Relaxed structures from a DFT study of a regular Si-N bond near the interface of Si2N2O on Si(001)

They can include metastable forms and reference structures, such as a clean host or a free molecule. Learned potentials proposed many of the starting structures, and made any amorphous part.

A reaction's end (FH9N50O25Si161), relaxed in HSE06:
246
Lattice="11.5491 0 0 0 11.5491 0 -0.0578 0.2343 28.0609" pbc="T T T"
O 7.365 7.537 0.143
N 11.325 0.244 0.161
N 3.5 3.33 0.375
Si 9.507 3.915 0.726
Si 6.544 11.515 0.671
Si 1.378 0.343 0.888
Si 5.878 7.647 0.869
Si 1.349 7.77 0.927
Si 9.702 0.113 0.972
Si 5.088 3.69 0.969
Si 10.468 7.812 1.028
Si 2.072 4.024 1.14
Si 1.885 9.816 2.044
Si 5.812 1.806 2.141
Si 9.622 5.866 2.099
Si 5.95 9.665 2.094
Si 5.581 5.72 2.198
Si 9.529 2.065 2.255
Si 9.749 9.693 2.257
Si 1.669 2.089 2.413
Si 1.918 5.979 2.373
Si 3.889 9.766 3.379
Si 3.799 1.911 3.497
Si 7.64 5.811 3.456
Si 7.631 1.99 3.605
Si 11.473 5.772 3.608
Si 7.775 9.624 3.568
Si 0.085 9.753 3.621
Si 11.36 2.04 3.747
Si 3.822 5.932 3.699
Si 3.82 0.042 4.895
Si 3.831 3.879 4.871
Si 7.672 3.937 4.907
Si 7.679 7.706 4.912
Si 11.529 7.765 4.918
Si 3.86 7.902 4.916
Si 7.697 11.579 4.916
Si 11.509 0.075 5.02
Si 11.476 3.942 5.056
Si 1.921 0.066 6.304
Si 5.753 0.057 6.258
Si 1.928 3.887 6.274
Si 5.74 3.93 6.252
Si 9.542 3.93 6.344
Si 9.6 7.746 6.297
Si 1.92 7.784 6.273
Si 5.765 7.799 6.298
Si 9.575 11.589 6.34
Si 5.758 2.002 7.612
Si 1.938 5.821 7.609
Si 5.733 5.835 7.634
Si 1.921 1.99 7.657
Si 9.579 1.987 7.671
Si 9.585 5.835 7.691
Si 1.895 9.692 7.659
Si 5.76 9.718 7.663
Si 9.575 9.669 7.687
Si 3.846 2.011 8.997
Si 7.654 1.995 9.016
Si 11.529 1.989 9
Si 0.011 5.789 8.98
Si 3.821 5.806 9.011
Si 7.647 5.823 9.025
Si 3.828 9.705 9.019
Si 11.528 9.681 9.022
Si 7.655 9.711 9.053
Si 0.007 7.71 10.317
Si 3.826 7.743 10.326
Si 3.836 0.113 10.368
Si 7.658 0.105 10.409
Si -0.005 3.888 10.398
Si 3.816 3.893 10.415
Si 7.66 3.891 10.411
Si 7.642 7.752 10.354
Si -0.017 11.629 10.367
Si 9.614 7.713 11.624
Si 1.914 0.144 11.727
Si 1.92 7.741 11.687
Si 5.719 7.71 11.702
Si 9.613 11.638 11.728
Si 5.727 0.111 11.775
Si 1.895 3.881 11.815
Si 5.733 3.866 11.79
Si 9.611 3.877 11.76
Si 9.626 9.632 12.941
Si 9.578 5.847 13.047
Si 1.912 9.716 12.954
Si 5.696 9.655 12.985
Si 5.746 5.802 13.108
Si 1.925 5.857 13.109
Si 9.656 1.965 13.175
Si 1.89 1.978 13.261
Si 5.721 1.994 13.253
Si 7.669 9.518 14.2
Si 3.779 9.666 14.343
Si 0.001 9.793 14.271
Si 11.495 5.974 14.377
Si 7.733 1.923 14.525
Si 3.853 5.782 14.504
Si 7.68 5.767 14.452
Si 3.792 1.963 14.707
Si 11.515 2.017 14.687
Si 7.658 11.342 15.583
Si 7.596 7.727 15.731
Si 3.781 7.773 15.733
Si -0.026 7.97 15.667
Si 0 4.174 15.835
Si 7.827 3.887 15.883
Si 3.799 11.412 15.904
Si 11.441 11.459 15.925
Si 3.807 3.986 16.077
Si 9.549 8.189 16.915
Si 5.849 10.652 16.885
Si 1.85 7.835 17.081
Si 5.658 8.141 17.079
Si 9.37 11.079 17.145
Si 5.908 3.665 17.205
Si 1.828 11.067 17.245
Si 9.736 4.41 17.305
Si 1.794 4.619 17.317
O 9.313 0.964 17.98
N 1.684 6.275 18.027
N 1.908 9.414 17.972
N 9.1 9.562 18.043
N 6.129 2.163 18.183
H 10.073 3.322 18.242
O 1.488 3.464 18.461
Si 9.763 6.561 18.48
O 5.356 7.237 18.466
N 1.93 0.616 18.59
N 6.328 4.66 18.632
Si 6.166 0.478 18.693
N 8.261 7.136 19.133
Si 1.735 2.17 19.393
Si 5.521 5.938 19.443
Si 8.876 1.414 19.458
Si 6.675 3.197 19.452
Si 8.308 8.843 19.48
N 4.869 11.204 19.58
Si 3.318 0.311 19.687
Si 1.119 6.526 19.683
N 11.022 7.018 19.653
Si 1.665 9.43 19.676
N 7.503 0.469 19.851
N 3.374 2.016 19.919
N 8.286 2.985 19.907
O 6.827 9.382 19.935
N 4.138 5.08 20.002
H 7.952 6.676 19.983
O 0.091 9.63 20.022
N 2.111 7.883 20.328
O 10.149 1.112 20.414
Si 4.128 3.353 20.635
N 2.536 10.599 20.601
O 5.707 2.967 20.738
Si 10.853 8.385 20.718
Si 5.526 10.034 20.74
N 1.361 5.274 20.771
N 0.847 2.433 20.917
O 6.218 6.41 20.946
N 9.242 8.808 20.937
Si 3.017 5.422 21.239
N 4.726 8.62 21.417
Si 7.496 0.371 21.574
Si 10.889 2 21.554
Si 8.532 3.274 21.603
O 10.142 3.453 21.7
Si 1.347 3.857 21.777
Si 3.08 8.113 21.785
N 3.067 3.825 21.856
H 7.981 4.556 21.985
H 6.118 5.048 22.024
N 6.033 11.164 21.976
Si 5.883 7.535 22.164
O -0.032 8.174 22.186
Si 2.424 10.747 22.278
N 8.713 11.012 22.325
N 8.072 1.814 22.445
N 3.102 6.556 22.483
Si 8.696 9.332 22.469
F 5.948 4.406 22.693
N 7.178 8.53 22.746
O 1.093 11.432 22.829
O 3.62 11.665 22.756
N 2.567 9.218 22.977
Si 5.136 0.298 23.24
N 10.771 1.411 23.194
H 6.003 2.54 23.273
Si 9.146 0.746 23.392
N 5.168 1.996 23.412
N 0.8 4.262 23.425
N 5.343 6.639 23.605
Si 11.079 8.074 23.744
H 6.843 8.826 23.661
Si 0.831 1.09 23.882
O 7.908 6.107 23.905
N 10.505 6.502 23.941
N 9.735 9.153 23.901
N 2.204 2.144 23.952
Si 3.768 6.019 24.008
Si 3.88 2.625 24.291
N 3.499 4.341 24.419
Si 11.297 5.1 24.41
Si 2.175 9.339 24.636
Si 1.894 3.701 24.662
Si 6.5 6.063 24.683
Si 9.187 5.957 24.842
N 0.85 8.213 24.85
N 5.419 11.346 24.84
H 1.754 10.68 24.913
N 8.53 11.6 24.892
N 9.85 4.365 25.015
H 5.186 10.421 25.174
O 6.517 4.575 25.322
Si 9.22 10.069 25.27
O 0.577 0.733 25.445
N 3.163 6.796 25.425
O 3.421 9.3 25.747
N 0.656 5.525 25.861
Si 1.476 6.987 25.886
O 6.456 7.187 25.858
N 4.127 2.098 25.962
Si 5.428 1.008 26.056
N 6.872 1.993 26.129
O 8.127 9.223 26.132
N 9.799 1.759 26.316
N 1.647 3.258 26.33
O 8.928 6.705 26.265
O 10.429 10.52 26.264
Si 8.26 1.01 26.36
Si 9.758 3.451 26.449
Si 10.984 0.503 26.534
Si 6.875 3.653 26.624
Si 7.74 7.751 26.653
Si 3.515 7.953 26.666
Si 2.946 2.445 27.145
Si 0.798 4.423 27.249
N 8.378 3.894 27.381
N 1.952 7.677 27.404
O 5.452 11.714 27.462
N 10.791 3.99 27.696
O 5.802 4.205 27.652
H 10.016 8.185 27.674
O 2.401 1.029 27.788
O 4.68 8.017 27.751
N 8.142 0.317 27.998

A reaction's end (FH9N50O25Si161), relaxed in HSE06:
246
Lattice="11.5491 0 0 0 11.5491 0 -0.0578 0.2343 28.0609" pbc="T T T"
O 7.317 7.519 0.121
N 11.339 0.218 0.172
N 3.52 3.262 0.344
Si 9.513 3.928 0.744
Si 6.544 11.49 0.683
Si 1.399 0.286 0.891
Si 5.843 7.627 0.868
Si 1.341 7.703 0.906
Si 9.717 0.097 0.996
Si 5.095 3.672 0.952
Si 10.464 7.794 1.025
Si 2.103 3.972 1.131
Si 1.893 9.758 2.031
Si 5.829 1.796 2.131
Si 9.62 5.865 2.118
Si 5.946 9.642 2.098
Si 5.571 5.702 2.201
Si 9.552 2.062 2.257
Si 9.758 9.673 2.267
Si 1.693 2.045 2.408
Si 1.926 5.933 2.368
Si 3.891 9.747 3.382
Si 3.821 1.901 3.498
Si 7.633 5.804 3.462
Si 7.647 1.982 3.601
Si 11.482 5.753 3.612
Si 7.777 9.61 3.569
Si 0.1 9.727 3.621
Si 11.383 2.026 3.747
Si 3.822 5.918 3.707
Si 3.844 3.868 4.878
Si 7.679 3.928 4.908
Si -0.004 7.748 4.924
Si 7.684 7.698 4.919
Si 3.869 7.891 4.925
Si 3.834 11.579 4.896
Si 7.708 11.57 4.915
Si 11.527 0.058 5.016
Si 11.49 3.928 5.06
Si 1.936 0.062 6.305
Si 1.942 3.885 6.279
Si 5.753 3.926 6.261
Si 9.552 3.923 6.343
Si 9.612 7.738 6.299
Si 1.932 7.78 6.283
Si 5.774 7.794 6.309
Si 5.768 11.598 6.264
Si 9.59 11.582 6.336
Si 5.774 1.998 7.619
Si 1.955 5.819 7.617
Si 5.75 5.833 7.647
Si 1.937 1.989 7.656
Si 9.593 1.983 7.669
Si 9.6 5.829 7.692
Si 1.91 9.692 7.668
Si 5.777 9.714 7.677
Si 9.591 9.665 7.688
Si -0.004 1.996 8.994
Si 3.859 2.016 9
Si 7.673 1.998 9.022
Si 0.026 5.792 8.982
Si 3.836 5.81 9.022
Si 7.668 5.826 9.037
Si -0.009 9.686 9.029
Si 3.842 9.709 9.032
Si 7.679 9.711 9.066
Si 0.024 7.712 10.321
Si 3.841 7.746 10.341
Si -0.003 0.096 10.365
Si 3.85 0.123 10.374
Si 7.68 0.112 10.418
Si 0.015 3.891 10.397
Si 3.832 3.897 10.424
Si 7.683 3.895 10.423
Si 7.675 7.754 10.373
Si 9.638 0.118 11.736
Si 1.923 0.159 11.728
Si 1.928 7.747 11.699
Si 5.743 7.723 11.709
Si 9.651 7.715 11.654
Si 5.743 0.132 11.776
Si 1.908 3.889 11.822
Si 5.751 3.878 11.795
Si 9.641 3.886 11.769
Si 9.679 9.662 12.937
Si 1.922 9.733 12.951
Si 5.714 9.678 12.981
Si 5.772 5.816 13.113
Si 9.624 5.839 13.081
Si 1.937 5.862 13.123
Si 9.673 1.99 13.202
Si 1.898 1.989 13.27
Si 5.74 2.012 13.263
Si 7.712 9.572 14.157
Si 3.787 9.696 14.331
Si 0.036 9.823 14.304
Si -0.015 5.959 14.443
Si 3.87 5.811 14.499
Si 7.709 5.768 14.458
Si 7.746 1.97 14.553
Si -0.014 2.024 14.719
Si 3.802 1.983 14.702
Si 7.655 7.773 15.649
Si 7.704 11.377 15.567
Si 3.795 7.809 15.721
Si 0.002 7.99 15.686
Si 7.804 3.924 15.949
Si 0.027 4.149 15.923
Si 3.821 11.437 15.898
Si 11.484 11.484 15.981
Si 3.81 4.013 16.055
Si 5.884 10.671 16.824
Si 9.562 8.216 16.904
Si 5.736 8.199 16.962
Si 1.874 7.879 17.102
Si 9.386 11.097 17.164
Si 5.853 3.664 17.253
Si 1.892 11.129 17.307
Si 9.736 4.412 17.35
Si 1.851 4.587 17.389
O 9.304 0.981 17.995
N 1.709 6.297 18.041
N 1.918 9.458 18.013
N 9.096 9.571 18.046
N 6.059 2.125 18.15
H 10.058 3.353 18.325
O 5.555 7.284 18.324
Si 9.767 6.58 18.459
O 1.812 3.461 18.6
Si 6.129 0.435 18.669
N 2.065 0.672 18.661
N 6.131 4.593 18.756
H 3.363 6.047 19.036
N 8.275 7.134 19.118
Si 5.577 6.085 19.434
Si 8.811 1.413 19.464
Si 6.541 3.105 19.493
Si 8.295 8.837 19.478
N 4.845 11.077 19.505
Si 1.877 2.174 19.603
N 11.002 7.075 19.627
Si 1.083 6.576 19.69
Si 1.627 9.448 19.714
Si 3.34 0.224 19.8
N 7.474 0.406 19.824
N 3.951 5.819 19.834
N 8.19 2.969 19.899
H 7.981 6.673 19.974
O 6.81 9.339 19.951
O 0.053 9.692 20.048
N 3.35 1.783 20.445
N 2.019 7.918 20.36
O 10.042 1.118 20.473
O 5.749 2.474 20.736
N 1.33 5.319 20.738
Si 10.831 8.421 20.722
Si 5.471 9.948 20.703
N 2.541 10.536 20.684
N 0.704 2.504 20.906
O 6.321 6.5 20.859
N 9.213 8.817 20.946
Si 3.031 5.403 21.18
N 4.69 8.562 21.437
Si 7.4 0.342 21.548
Si 4.311 2.867 21.471
Si 10.769 2.06 21.572
Si 8.341 3.241 21.614
N 2.935 3.826 21.749
Si 1.245 3.923 21.722
O 9.947 3.474 21.764
Si 3.036 8.067 21.793
F 5.159 4.32 21.893
N 5.908 11.147 21.922
H 7.597 4.421 22.028
Si 5.88 7.453 22.13
O 11.464 8.17 22.198
Si 2.336 10.689 22.347
N 8.579 10.98 22.366
N 7.931 1.767 22.472
N 3.041 6.508 22.484
Si 8.639 9.3 22.481
N 7.137 8.48 22.765
O 1 11.429 22.812
N 2.49 9.149 23.004
O 3.495 11.555 23.026
N 4.851 2.086 23.094
Si 5.043 0.279 23.175
N 10.66 1.416 23.203
H 5.759 2.533 23.254
Si 9.044 0.73 23.391
N 0.708 4.263 23.363
N 5.343 6.471 23.525
H 6.786 8.759 23.679
Si 11.042 8.068 23.755
Si 0.716 1.087 23.863
N 2.051 2.179 23.946
O 7.891 6.067 23.9
N 9.703 9.157 23.914
Si 3.742 5.969 23.958
N 10.454 6.505 23.967
Si 3.674 2.593 24.305
Si 11.222 5.077 24.347
N 3.41 4.308 24.419
Si 1.764 3.786 24.698
Si 6.474 6.005 24.651
Si 2.121 9.291 24.663
H 6.53 11.07 24.714
N 5.618 11.518 24.723
Si 9.146 5.95 24.862
N 0.803 8.149 24.878
H 1.629 10.616 24.89
N 8.486 11.596 24.937
N 9.811 4.361 25.03
O 6.503 4.507 25.28
Si 9.188 10.055 25.289
O 0.521 0.686 25.426
N 3.183 6.786 25.384
N 0.77 5.361 25.73
Si 1.495 6.904 25.837
O 6.406 7.138 25.821
O 3.327 9.3 25.805
N 4.098 1.998 25.89
Si 5.46 1.006 26.069
O 8.058 9.21 26.111
N 6.877 2.006 26.194
O 8.88 6.702 26.276
O 10.376 10.505 26.303
Si 8.267 1.017 26.415
N 9.799 1.761 26.36
N 1.628 3.158 26.353
Si 9.749 3.457 26.466
Si 10.969 0.48 26.553
Si 6.881 3.67 26.639
Si 7.671 7.734 26.63
Si 3.49 7.923 26.656
Si 2.939 2.366 27.133
Si 0.818 4.356 27.253
N 8.376 3.914 27.402
N 1.932 7.551 27.389
O 5.477 11.681 27.443
O 5.791 4.251 27.633
N 10.789 4.035 27.691
H 9.997 8.162 27.676
O 2.433 0.946 27.787
O 4.642 7.992 27.756
N 8.147 0.3 28.029
